Relaxed structures: P4/nmm PrOI(001) on P63/m Si3N4(10-10)

5 cells of PrOI(001) on 4 of Si3N4(10-10), with [110] along [0001]; the film is strained by +4.7% and +0.0% in the plane and +1.4% along its normal. The learned potential PET-MAD placed the film on the substrate, for up to three pairs of terminations. DFT then relaxed up to 6 Å on each side of the interface, with the rest of the substrate held and the rest of the film rigid, and the same atoms of each slab alone.

The strained slab of P4/nmm PrOI(001) alone (20 I, 20 O and 20 Pr atoms), relaxed in r2SCAN+rVV10:
60
Lattice="-5.8054 0 0 -2.9027 -15.1942 0 0 0 28.8" pbc="T T F"
I -6.531 -14.255 6.713
I -3.628 -11.216 6.713
I -6.531 -8.177 6.713
I -3.628 -5.138 6.713
I -0.725 -2.1 6.713
Pr -3.628 -14.252 8.573
Pr -6.531 -11.213 8.573
Pr -3.628 -8.174 8.573
Pr -6.531 -5.135 8.573
Pr -3.628 -2.096 8.573
O -7.982 -12.733 9.709
O -5.08 -12.733 9.708
O -5.079 -9.694 9.709
O -2.177 -9.694 9.708
O -5.08 -6.655 9.708
O -2.176 -6.655 9.709
O -5.079 -3.617 9.709
O -2.177 -3.617 9.708
O -5.08 -0.578 9.708
O -2.176 -0.578 9.709
Pr -6.531 -14.252 10.843
Pr -3.628 -11.213 10.843
Pr -6.531 -8.174 10.843
Pr -3.628 -5.135 10.843
Pr -0.725 -2.096 10.843
I -3.629 -14.26 12.711
I -6.532 -11.222 12.711
I -3.629 -8.183 12.711
I -6.532 -5.144 12.711
I -3.629 -2.105 12.711
I -6.533 -14.258 16.088
I -3.63 -11.219 16.088
I -6.533 -8.18 16.088
I -3.63 -5.141 16.088
I -0.728 -2.103 16.088
Pr -3.628 -14.254 17.958
Pr -6.531 -11.216 17.958
Pr -3.628 -8.177 17.958
Pr -6.531 -5.138 17.958
Pr -3.628 -2.099 17.958
O -7.982 -12.732 19.124
O -5.078 -12.736 19.127
O -5.079 -9.694 19.124
O -2.175 -9.697 19.127
O -5.078 -6.658 19.127
O -2.176 -6.655 19.124
O -5.079 -3.616 19.124
O -2.175 -3.619 19.127
O -5.078 -0.581 19.127
O -2.176 -0.577 19.124
Pr -6.529 -14.249 20.286
Pr -3.626 -11.211 20.286
Pr -6.529 -8.172 20.286
Pr -3.626 -5.133 20.286
Pr -0.723 -2.094 20.286
I -3.629 -14.259 22.19
I -6.531 -11.22 22.19
I -3.629 -8.181 22.19
I -6.531 -5.142 22.19
I -3.629 -2.103 22.19
